Relaxed point defects in BiAlS3 (Ama2)

Each is one defect in a periodic cell, named by the atoms that it adds and removes. Nearby atoms may have rearranged, and its site needn't be the most stable one. Unless it was free, the lattice is the bulk crystal's, which may come from another functional.

One interstitial Co atom (Al10Bi10CoS30, charge +3, atomic moments summing to 3.4 μB), relaxed in r2SCAN+rVV10:
51
Lattice="7.7432 0 -6.2193 3.8716 10.6615 3.1097 3.8716 0 12.4387" pbc="T T T"
Al 6.757 2.224 -2.642
S 6.71 4.357 -1.931
S 8.747 8.821 -1.802
S 4.759 1.45 -1.739
S 8.773 1.504 -1.727
Co 10.595 10.008 -1.246
Bi 4.848 3.44 0.034
Bi 8.697 3.521 -0.011
Al 8.604 8.391 0.39
S 10.61 9.438 1.003
S 2.917 1.915 1.294
S 6.827 2.034 1.301
S 4.798 6.19 1.265
S 8.605 6.323 1.309
S 6.666 9.211 1.3
Bi 2.867 6.982 2.928
Bi 6.787 7.209 3.089
Bi 10.63 6.929 3.21
Al 10.651 2.462 3.416
Al 2.929 2.404 3.466
Al 6.827 2.447 3.481
S 2.945 4.485 4.338
S 8.76 1.505 4.376
S 4.888 1.554 4.389
S 10.685 4.514 4.411
S 8.719 8.599 4.372
S 12.487 8.6 4.359
S 4.709 8.83 4.418
S 6.954 4.483 4.51
Bi 4.832 3.52 6.227
Bi 8.7 3.395 6.261
Al 8.701 8.248 6.564
Al 12.554 8.249 6.55
Al 4.848 8.334 6.603
S 6.758 2.024 7.521
S 2.898 2.053 7.468
S 12.591 6.145 7.452
S 8.739 6.182 7.537
S 4.736 6.275 7.465
S 10.631 9.124 7.49
S 14.473 9.143 7.466
S 6.787 9.159 7.519
S 10.633 1.552 7.653
Bi 10.565 7.072 9.252
Bi 6.719 7.209 9.371
Al 6.752 2.401 9.716
S 4.791 1.477 10.572
S 8.702 8.629 10.573
S 6.651 4.421 10.755
Bi 4.881 3.343 12.484
Al 8.649 8.265 12.756

One interstitial Co atom (Al10Bi10CoS30, charge +1, atomic moments summing to 1.9 μB), loosely relaxed in r2SCAN+rVV10:
51
Lattice="7.7432 0 -6.2193 3.8716 10.6615 3.1097 3.8716 0 12.4387" pbc="T T T"
Bi 10.626 7.144 -3.001
Al 6.822 2.442 -2.921
S 8.707 1.442 -2.057
S 4.917 1.53 -1.958
S 6.889 4.443 -1.883
S 8.699 8.623 -1.724
Bi 8.755 3.302 -0.072
Bi 4.943 3.508 -0.093
Al 8.691 8.069 0.42
S 2.849 2.094 1.089
S 6.778 1.853 1.152
S 8.566 5.97 1.226
S 6.82 9.12 1.34
S 4.903 6.185 1.454
S 10.595 8.631 1.555
Co 10.624 6.235 2.237
Al 10.713 2.321 3.191
Bi 6.798 7.188 3.206
Al 2.88 2.404 3.297
Al 6.783 2.358 3.306
S 10.697 4.487 3.797
S 4.816 1.439 4.144
S 8.774 1.566 4.268
S 2.902 4.41 4.319
S 6.718 4.4 4.265
S 4.83 8.604 4.502
Bi 10.565 7.356 4.645
S 8.59 9.026 4.643
S 12.571 8.985 4.636
Bi 4.823 3.397 6.068
Bi 8.733 3.557 6.059
Al 4.786 8.121 6.67
Al 12.658 8.505 6.817
Al 8.541 8.566 6.837
S 2.965 1.704 7.297
S 10.685 2.083 7.324
S 6.928 2.076 7.352
S 4.937 6.003 7.419
S 12.579 6.33 7.483
S 8.566 6.4 7.577
S 6.544 9.249 7.723
S 10.617 9.283 7.723
Bi 6.649 7.186 9.441
Bi 10.618 7.176 9.387
Al 6.891 2.468 9.549
S 4.925 1.577 10.438
S 6.926 4.495 10.529
S 8.626 8.562 10.727
Bi 4.886 3.559 12.268
Al 8.727 8.229 12.921
S 6.889 9.238 13.931

One interstitial Co atom (Al10Bi10CoS30, charge -1, atomic moments summing to 1.8 μB), loosely relaxed in r2SCAN+rVV10:
51
Lattice="7.7432 0 -6.2193 3.8716 10.6615 3.1097 3.8716 0 12.4387" pbc="T T T"
Al 6.8 2.374 -2.778
S 8.73 1.475 -1.884
S 8.646 8.612 -1.912
S 4.857 1.503 -1.839
S 6.811 4.429 -1.845
Bi 4.854 3.491 0
Bi 8.736 3.485 -0.019
Al 8.754 8.226 0.277
S 8.61 6.128 1.117
S 10.614 9.235 1.052
S 6.807 9.132 1.215
S 2.928 1.988 1.26
S 6.787 1.986 1.261
S 4.929 6.157 1.39
Co 10.667 6.885 1.715
Bi 2.924 7.165 3.128
Bi 6.903 7.249 3.118
Al 10.67 2.273 3.434
Al 2.916 2.387 3.434
Al 6.783 2.381 3.436
S 4.848 1.46 4.317
S 10.666 4.321 4.327
Bi 10.61 7.288 4.265
S 4.911 8.66 4.322
S 8.703 1.457 4.385
S 2.932 4.435 4.374
S 6.786 4.435 4.359
S 12.637 8.999 4.498
S 8.607 9.052 4.481
Bi 4.856 3.46 6.203
Bi 8.719 3.488 6.183
Al 4.775 8.288 6.517
Al 8.662 8.39 6.601
Al 12.569 8.351 6.607
S 4.95 6.146 7.265
S 12.624 6.238 7.442
S 2.921 1.917 7.476
S 6.8 1.978 7.5
S 10.654 1.986 7.479
S 8.568 6.28 7.465
S 6.67 9.198 7.537
S 10.619 9.202 7.594
Bi 10.605 7.114 9.279
Bi 6.599 7.185 9.276
Al 6.802 2.404 9.669
S 4.892 1.457 10.601
S 6.794 4.464 10.583
S 8.651 8.51 10.622
Bi 4.843 3.481 12.406
Al 8.737 8.167 12.807
S 6.84 9.129 13.745

One interstitial Co atom (Al10Bi10CoS30, charge -3, atomic moments summing to 1.7 μB), loosely relaxed in r2SCAN+rVV10:
51
Lattice="7.7432 0 -6.2193 3.8716 10.6615 3.1097 3.8716 0 12.4387" pbc="T T T"
Al 6.86 2.39 -2.733
S 4.936 1.44 -1.871
S 8.791 1.468 -1.834
S 6.87 4.432 -1.816
Co 10.765 5.549 -0.525
Bi 4.951 3.473 0.019
Bi 8.902 3.535 0.013
Al 8.602 8.449 0.274
S 8.965 6.262 0.738
S 4.742 6.069 1.008
S 2.946 1.937 1.236
S 6.622 9.05 1.294
S 6.815 2.035 1.428
S 10.446 9.256 1.507
Bi 6.42 6.854 2.995
Bi 10.399 7.154 3.121
Al 2.941 2.366 3.402
Al 10.672 2.312 3.552
Al 6.75 2.41 3.584
S 2.89 4.563 3.775
Bi 3.525 7.575 3.837
S 10.682 4.405 4.403
S 12.423 8.486 4.352
S 4.794 1.55 4.502
S 8.692 1.493 4.491
S 6.726 4.455 4.518
S 8.446 8.418 4.474
S 4.68 9.688 4.81
Bi 8.688 3.466 6.346
Bi 4.705 3.589 6.342
Al 8.686 8.136 6.64
Al 12.62 8.18 6.56
Al 4.734 8.643 6.702
S 4.676 6.415 7.176
S 10.727 2.081 7.516
S 12.625 6.183 7.523
S 10.642 9.096 7.453
S 2.911 1.857 7.618
S 6.865 1.895 7.571
S 6.829 9.151 7.636
S 8.748 6.131 7.653
Bi 6.747 7.102 9.332
Bi 10.889 7.224 9.396
Al 6.853 2.327 9.716
S 8.662 8.53 10.536
S 6.877 4.409 10.593
S 12.489 9.042 10.598
S 4.905 1.493 10.668
Bi 4.916 3.596 12.464
Al 8.583 8.198 12.739
S 6.731 9.263 13.455

One interstitial Co atom (Al10Bi10CoS30, charge -2, atomic moments summing to 2.6 μB), loosely relaxed in r2SCAN+rVV10:
51
Lattice="7.7432 0 -6.2193 3.8716 10.6615 3.1097 3.8716 0 12.4387" pbc="T T T"
Bi 10.663 7.135 -3.07
Al 6.774 2.421 -2.765
S 4.847 1.508 -1.859
S 8.686 1.496 -1.855
S 8.608 8.508 -1.883
S 6.803 4.454 -1.785
Bi 4.827 3.531 0.01
Bi 8.728 3.489 0.023
Al 8.773 8.179 0.299
S 10.642 9.193 1.061
S 6.752 1.961 1.227
S 2.85 2.051 1.236
S 6.827 9.076 1.231
S 8.861 6.154 1.299
S 4.966 6.084 1.449
Co 10.996 6.899 1.745
Bi 6.952 7.378 3.271
Al 10.642 2.223 3.417
Al 6.776 2.3 3.41
Al 2.871 2.365 3.421
S 4.809 1.408 4.261
S 10.589 4.3 4.253
S 6.756 4.364 4.293
Bi 10.978 7.207 4.316
S 4.908 8.809 4.264
S 8.694 1.399 4.365
S 2.897 4.398 4.38
S 8.623 9.047 4.513
S 12.649 9.339 4.623
Bi 4.856 3.418 6.145
Bi 8.676 3.55 6.141
Al 4.832 8.364 6.434
Al 8.579 8.367 6.624
Al 12.585 8.416 6.633
S 5.112 6.138 6.927
S 8.644 6.221 7.337
S 2.902 1.896 7.454
S 6.798 1.975 7.488
S 10.657 2.112 7.487
S 12.681 6.275 7.479
S 6.628 9.225 7.541
S 10.565 9.161 7.611
Bi 10.456 7.065 9.274
Bi 6.1 7.175 9.359
Al 6.793 2.401 9.653
S 6.806 4.473 10.533
S 4.878 1.477 10.596
S 8.558 8.357 10.677
Bi 4.826 3.587 12.348
Al 8.753 8.068 12.835
S 6.888 9.099 13.796

One interstitial Co atom (Al10Bi10CoS30, atomic moments summing to 2.6 μB), loosely relaxed in r2SCAN+rVV10:
51
Lattice="7.7432 0 -6.2193 3.8716 10.6615 3.1097 3.8716 0 12.4387" pbc="T T T"
Al 6.798 2.388 -2.793
S 4.867 1.498 -1.855
S 8.726 1.477 -1.888
S 6.823 4.435 -1.842
Bi 8.743 3.427 -0.025
Bi 4.862 3.467 -0.019
Al 8.695 8.255 0.204
S 10.614 9.179 1.043
S 8.679 6.166 1.081
S 2.934 1.968 1.246
S 6.797 9.149 1.196
S 6.788 1.972 1.251
S 4.942 6.167 1.367
Co 10.622 6.994 1.83
Bi 2.927 7.14 3.114
Bi 6.872 7.258 3.104
Al 10.683 2.268 3.418
Al 2.918 2.386 3.416
Al 6.791 2.396 3.424
S 4.856 1.48 4.33
S 10.687 4.315 4.316
S 4.907 8.69 4.295
S 8.708 1.461 4.37
S 2.93 4.426 4.368
S 6.791 4.446 4.363
Bi 10.575 7.21 4.46
S 12.576 8.901 4.505
S 8.641 9.003 4.497
Bi 4.861 3.43 6.196
Bi 8.737 3.458 6.177
Al 4.842 8.32 6.476
Al 8.618 8.441 6.655
Al 12.602 8.382 6.662
S 4.842 6.202 7.297
S 2.939 1.884 7.46
S 6.811 1.964 7.475
S 10.663 1.963 7.469
S 8.529 6.307 7.459
S 12.628 6.252 7.45
S 6.656 9.235 7.595
S 10.613 9.21 7.603
Bi 10.601 7.112 9.265
Bi 6.628 7.171 9.311
Al 6.812 2.397 9.647
S 12.53 8.638 10.473
S 4.905 1.451 10.591
S 6.8 4.456 10.571
S 8.648 8.525 10.609
Bi 4.849 3.441 12.401
Al 8.725 8.185 12.794
S 6.857 9.153 13.772

One interstitial Co atom (Al10Bi10CoS30, charge +2, atomic moments summing to 2.7 μB), loosely relaxed in r2SCAN+rVV10:
51
Lattice="7.7432 0 -6.2193 3.8716 10.6615 3.1097 3.8716 0 12.4387" pbc="T T T"
Al 6.76 2.239 -2.68
S 6.722 4.367 -1.929
S 4.771 1.46 -1.753
S 8.768 1.497 -1.754
S 8.701 8.79 -1.798
Co 10.596 10.016 -1.282
Bi 4.857 3.468 0.016
Bi 8.7 3.52 -0.023
Al 8.642 8.344 0.382
S 10.608 9.359 1.088
S 2.921 1.94 1.287
S 6.821 2.043 1.302
S 4.791 6.191 1.278
S 8.588 6.273 1.303
S 6.69 9.189 1.294
Bi 2.864 7.037 2.984
Bi 10.622 6.98 3.137
Bi 6.767 7.208 3.097
Al 10.65 2.492 3.42
Al 2.929 2.401 3.464
Al 6.824 2.456 3.48
S 2.948 4.478 4.342
S 4.888 1.544 4.377
S 8.76 1.516 4.369
S 10.677 4.546 4.395
S 8.717 8.59 4.385
S 12.49 8.6 4.373
S 4.76 8.807 4.424
S 6.935 4.484 4.505
Bi 4.837 3.527 6.216
Bi 8.71 3.395 6.271
Al 8.687 8.227 6.571
Al 12.553 8.233 6.558
Al 4.816 8.304 6.597
S 6.762 2.021 7.523
S 2.899 2.058 7.477
S 4.778 6.232 7.464
S 12.582 6.151 7.481
S 6.771 9.138 7.517
S 10.623 9.118 7.484
S 14.471 9.145 7.474
S 10.635 1.625 7.616
S 8.733 6.172 7.55
Bi 10.576 7.098 9.273
Bi 6.72 7.2 9.372
Al 6.758 2.404 9.716
S 4.79 1.493 10.572
S 8.689 8.637 10.592
S 6.665 4.425 10.742
Bi 4.864 3.357 12.493
Al 8.657 8.257 12.773

One interstitial Co atom (Al10Bi10CoS30, charge +4, atomic moments summing to 2.8 μB), loosely relaxed in r2SCAN+rVV10:
51
Lattice="7.7432 0 -6.2193 3.8716 10.6615 3.1097 3.8716 0 12.4387" pbc="T T T"
Al 6.763 2.225 -2.655
S 6.698 4.358 -1.899
S 4.76 1.439 -1.75
S 8.777 8.797 -1.807
S 8.772 1.506 -1.737
Co 10.61 10.005 -1.256
Bi 4.82 3.45 0.001
Bi 8.716 3.545 -0.018
Al 8.611 8.394 0.388
S 10.61 9.444 0.992
S 2.93 1.929 1.285
S 6.803 2.087 1.292
S 4.813 6.158 1.27
S 8.628 6.33 1.327
S 6.655 9.206 1.302
Bi 2.867 6.967 2.931
Bi 6.789 7.215 3.118
Bi 10.649 6.922 3.218
Al 10.626 2.444 3.411
Al 2.93 2.4 3.47
Al 6.816 2.454 3.498
S 2.947 4.487 4.342
S 12.482 8.615 4.35
S 4.881 1.545 4.396
S 8.743 1.497 4.377
S 10.689 4.497 4.416
S 8.727 8.599 4.364
S 4.723 8.834 4.417
S 6.922 4.483 4.532
Bi 4.835 3.5 6.24
Bi 8.699 3.4 6.261
Al 12.554 8.257 6.544
Al 4.853 8.346 6.605
Al 8.709 8.251 6.566
S 2.879 2.031 7.456
S 6.757 2.011 7.516
S 12.601 6.143 7.461
S 8.735 6.188 7.546
S 4.721 6.271 7.465
S 10.638 9.138 7.491
S 14.479 9.132 7.463
S 6.796 9.171 7.526
S 10.639 1.57 7.64
Bi 10.572 7.105 9.244
Bi 6.718 7.222 9.372
Al 6.736 2.374 9.715
S 4.771 1.469 10.575
S 8.709 8.641 10.568
S 6.669 4.402 10.75
Bi 4.866 3.339 12.484
Al 8.649 8.253 12.752
